Relaxed structures from a DFT study of interstitial F in amorphous Ga-Zn oxide (Ga:Zn = 2:1)

They can include metastable forms and reference structures, such as a clean host or a free molecule. Learned potentials proposed many of the starting structures, and made any amorphous part.

A periodic cell (FGa48O96Zn24, charge -1), relaxed in r2SCAN:
169
Lattice="12.9038 0 0 0 12.9038 0 0 0 12.9038" pbc="T T T"
Ga 5.647 2.629 0.141
O 6.668 6.23 0.055
O 10.975 2.67 0.197
Ga 9.119 3.108 0.232
Zn 2.527 4.627 0.194
O 9.375 4.979 0.226
O 9.14 0.355 0.338
Ga 12.215 10.858 0.291
Ga 4.81 9.275 0.437
O 5.72 0.727 0.462
O 0.832 3.669 0.6
O 4.311 11.005 0.583
O 3.787 3.069 0.73
O 1.833 0.73 1.072
O 11.611 12.466 1.136
O 11.769 9.329 1.24
O 11.912 6.06 1.276
O 6.435 8.916 1.307
O 9.262 10.331 1.293
O 8.83 7.197 1.583
Ga 1.915 7.675 1.568
O 3.697 8.296 1.589
Ga 9.787 12.055 1.566
Ga 5.245 12.218 1.585
Ga 7 7.133 1.675
O 2.063 5.858 1.82
Ga 10.124 5.923 1.77
O 6 3.193 1.944
Zn 0.03 0.751 2.008
O 8.974 2.636 2.038
Ga 7.663 10.064 2.027
Zn 0.348 4.808 2.089
Ga 4.21 3.341 2.5
O 6.806 11.678 2.457
Zn 10.697 2.988 2.64
Ga 2.584 0.563 2.756
O 1.021 8.539 2.941
O 12.346 2.316 3.042
Ga 7.484 2.981 3.008
Ga 12.138 9.089 2.986
O 4.084 12.45 3.024
O 5.954 6.896 3.133
O 10.344 4.852 3.235
Ga 4.547 8.064 3.275
O 9.433 12.324 3.346
O 3.107 2.213 3.477
O 1.021 12.833 3.48
O 4.163 4.685 3.672
O 10.987 7.799 3.697
O 8.048 9.35 3.753
Ga 7.688 12.615 3.835
Zn 2.463 5.573 3.937
O 7.152 1.437 3.988
O 7.609 4.524 3.954
O 0.625 4.737 4.022
O 5.043 9.696 3.999
O 11.96 10.626 4.055
O 3.174 7.403 4.296
Zn 5.846 5.295 4.39
Zn 3.777 11.168 4.527
Ga 0.171 3.015 4.59
Ga 9.434 8.299 4.576
Zn 12.162 6.357 4.691
Ga 9.269 5.1 4.797
Ga 1.776 8.671 4.818
O 1.9 10.566 4.771
Zn 10.266 11.198 4.787
Ga 0.425 11.695 4.779
Ga 6.644 9.889 4.898
O 8.529 6.8 5.042
O 7.146 11.615 5.298
Ga 3.058 2.427 5.382
O 0.667 7.34 5.417
O 1.33 1.867 5.493
Zn 6.196 1.825 5.588
O 10.895 5.54 5.82
O 4.335 1.253 5.853
O 9.83 9.504 5.947
O 12.057 2.861 6.114
O 5.261 6.176 6.138
O 9.569 12.357 6.141
O 6.211 3.612 6.213
O 9.184 3.679 6.152
O 3.013 4.081 6.181
O 12.522 12.578 6.238
Zn 7.067 6.908 6.287
O 6.63 8.8 6.363
O 4.361 11.363 6.445
Zn 3.683 7.175 6.452
O 2.745 8.833 6.501
Ga 10.899 4.042 6.882
Ga 0.206 1.362 6.972
O 6.662 0.7 7.122
Zn 4.811 4.498 7.131
Ga 7.928 12.272 7.051
Ga 4.89 0.082 7.195
Ga 7.701 3.879 7.207
Zn 0.699 7.415 7.392
O 12.567 9.063 7.377
Ga 10.806 9.442 7.492
Ga 3.309 10.23 7.471
Ga 10.779 12.656 7.47
O 7.644 5.683 7.696
O 2.368 6.471 7.684
Ga 2.297 4.692 7.817
Ga 6.347 9.381 8.05
O 11.496 1.315 8.088
O 7.039 11.062 8.215
O 1.382 1.202 8.388
O 11.2 11.1 8.412
O 9.024 0.085 8.543
O 0.774 4.059 8.534
Zn 0.343 10.429 8.549
O 2.088 11.107 8.487
O 4.574 9.262 8.593
O 10.86 4.247 8.719
O 7.791 3.09 8.835
O 3.822 4.109 8.764
O 4.324 0.352 8.854
O 12.521 6.693 8.966
O 10.208 8.553 9.067
O 7.273 8.196 9.185
Ga 7.192 6.289 9.338
Zn 2.496 12.808 9.312
Ga 8.254 1.447 9.485
Ga 12.409 4.958 9.512
Zn 1.412 2.55 9.7
Zn 9.249 4.079 9.825
Ga 11.282 1.653 9.861
Ga 11.772 8.022 9.962
O 5.645 5.837 10.106
Ga 7.11 11.499 10.1
Ga 8.728 8.838 10.183
O 0.209 9.27 10.179
Zn 10.505 11.4 10.304
Ga 4.468 9.61 10.418
O 8.681 10.643 10.373
O 9.629 2.258 10.52
O 8.542 5.719 10.48
O 7.115 0.427 10.609
Zn 4.874 0.837 10.599
O 12.545 2.717 10.63
Ga 4.04 4.031 10.592
O 5.469 11.07 10.642
O 11.44 0.109 10.81
O 5.174 2.692 11.232
O 2.411 3.222 11.156
O 2.903 9.926 11.232
O 3.018 0.303 11.267
O 12.468 5.197 11.407
Ga 5.249 6.508 11.741
O 11.211 7.645 11.673
O 5.01 8.348 11.747
Ga 1.26 9.302 11.651
O 3.81 5.405 11.9
O 8.617 8.145 11.868
O 11.001 10.513 11.907
Ga 8.449 6.339 12.224
Ga 12.428 3.535 12.264
Zn 2.776 11.668 12.372
Ga 7.441 0.485 12.533
Zn 10.888 0.765 12.472
Zn 2.524 1.811 12.525
O 7.534 2.458 12.52
Ga 12.457 6.7 12.546
O 1.138 7.736 12.733
F 7.171 11.542 12.671
O 1.063 10.761 12.797
Zn 10.105 9.056 12.871

A periodic cell (FGa48O96Zn24, charge -1), relaxed in HSE06:
169
Lattice="12.9038 0 0 0 12.9038 0 0 0 12.9038" pbc="T T T"
O 6.665 6.241 0.045
Ga 5.644 2.617 0.15
O 10.958 2.678 0.184
Ga 9.109 3.108 0.248
Zn 2.525 4.614 0.189
O 9.354 4.977 0.225
O 9.133 0.357 0.348
Ga 12.221 10.867 0.292
Ga 4.815 9.273 0.439
O 5.724 0.721 0.467
O 0.809 3.69 0.592
O 4.323 11.001 0.571
O 3.788 3.064 0.739
O 1.815 0.754 1.096
O 11.608 12.469 1.135
O 11.891 6.064 1.261
O 6.437 8.921 1.307
O 11.768 9.359 1.257
O 9.25 10.338 1.289
O 8.821 7.189 1.59
Ga 1.91 7.691 1.562
O 3.69 8.314 1.591
Ga 9.786 12.053 1.563
Ga 5.245 12.212 1.582
Ga 6.997 7.139 1.662
O 2.055 5.877 1.807
Ga 10.107 5.915 1.755
Zn 0.021 0.749 2.034
O 8.962 2.642 2.049
O 5.993 3.176 1.953
Ga 7.663 10.063 2.037
Zn 0.339 4.831 2.078
Ga 4.208 3.323 2.505
O 6.8 11.673 2.46
Zn 10.674 2.988 2.678
Ga 2.581 0.559 2.761
O 1.018 8.54 2.941
Ga 7.473 2.975 3.019
Ga 12.143 9.104 2.994
O 4.073 12.434 3.008
O 12.318 2.306 3.073
O 5.938 6.897 3.105
O 10.319 4.857 3.226
Ga 4.545 8.071 3.268
O 9.424 12.316 3.339
O 3.129 2.193 3.492
O 1.027 12.832 3.494
O 4.149 4.677 3.659
O 10.994 7.821 3.71
O 8.05 9.348 3.757
Ga 7.685 12.61 3.834
Zn 2.459 5.587 3.89
O 7.154 1.43 3.994
O 7.595 4.515 3.968
O 0.622 4.734 4.008
O 5.053 9.688 4.006
O 11.966 10.634 4.064
O 3.175 7.409 4.285
Zn 5.829 5.308 4.367
Zn 3.779 11.158 4.526
Ga 0.168 3.024 4.596
Ga 9.436 8.299 4.581
Zn 12.159 6.38 4.697
Ga 9.259 5.107 4.793
Ga 1.782 8.671 4.82
O 1.899 10.561 4.772
Zn 10.267 11.204 4.786
Ga 0.431 11.695 4.787
Ga 6.651 9.884 4.904
O 8.528 6.804 5.043
O 7.16 11.606 5.295
Ga 3.057 2.414 5.394
O 0.671 7.35 5.418
O 1.326 1.88 5.495
Zn 6.195 1.812 5.597
O 10.893 5.538 5.804
O 4.333 1.243 5.861
O 9.841 9.501 5.947
O 12.07 2.877 6.129
O 5.268 6.169 6.123
O 9.575 12.358 6.145
O 6.218 3.588 6.237
O 9.187 3.693 6.151
O 3.025 4.053 6.211
O 12.532 12.581 6.242
Zn 7.069 6.911 6.296
Zn 3.684 7.166 6.442
O 6.636 8.803 6.371
O 4.363 11.358 6.447
O 2.763 8.834 6.492
Ga 10.899 4.053 6.875
Ga 0.208 1.362 6.974
O 6.66 0.677 7.119
Zn 4.816 4.489 7.126
Ga 7.935 12.267 7.052
Ga 4.893 0.072 7.194
Ga 7.707 3.88 7.206
Zn 0.707 7.417 7.392
O 12.566 9.064 7.382
Ga 10.811 9.447 7.492
Ga 3.32 10.223 7.47
Ga 10.779 12.659 7.473
O 7.638 5.678 7.7
O 2.375 6.466 7.677
Ga 2.312 4.692 7.833
O 11.501 1.31 8.091
Ga 6.358 9.384 8.056
O 7.059 11.055 8.219
O 1.378 1.212 8.393
O 11.201 11.103 8.405
O 9.026 0.087 8.537
Zn 0.35 10.428 8.547
O 2.097 11.103 8.474
O 0.79 4.082 8.561
O 4.586 9.261 8.592
O 10.868 4.269 8.707
O 4.33 0.345 8.85
O 7.807 3.079 8.823
O 3.831 4.123 8.782
O 12.524 6.706 8.966
O 10.214 8.563 9.065
O 7.289 8.198 9.181
Ga 7.2 6.295 9.338
Zn 2.498 12.81 9.291
Ga 8.262 1.442 9.483
Ga 12.408 4.978 9.506
Zn 1.391 2.563 9.71
Zn 9.256 4.075 9.807
Ga 11.283 1.644 9.861
Ga 11.777 8.035 9.954
O 5.652 5.867 10.1
Ga 7.121 11.497 10.102
Ga 8.735 8.838 10.183
O 0.212 9.275 10.176
Zn 10.512 11.394 10.304
Ga 4.473 9.593 10.416
O 8.686 10.638 10.379
O 9.633 2.255 10.505
O 8.537 5.708 10.476
O 7.127 0.423 10.607
Zn 4.865 0.85 10.59
O 12.536 2.704 10.642
Ga 4.03 4.019 10.604
O 5.491 11.036 10.633
O 11.428 0.11 10.816
O 5.172 2.691 11.244
O 2.413 3.209 11.168
O 2.902 9.91 11.213
O 3.018 0.296 11.265
O 12.452 5.199 11.399
Ga 1.259 9.3 11.644
Ga 5.244 6.506 11.734
O 11.229 7.659 11.663
O 4.994 8.34 11.756
O 3.816 5.397 11.897
O 8.636 8.13 11.859
O 11.013 10.516 11.911
Ga 8.438 6.332 12.212
Ga 12.41 3.541 12.26
Zn 2.791 11.641 12.343
Ga 7.442 0.488 12.532
Zn 10.875 0.769 12.476
Zn 2.527 1.792 12.53
O 7.531 2.455 12.531
Ga 12.453 6.699 12.537
O 1.128 7.742 12.732
F 7.174 11.551 12.665
O 1.063 10.759 12.78
Zn 10.109 9.068 12.869
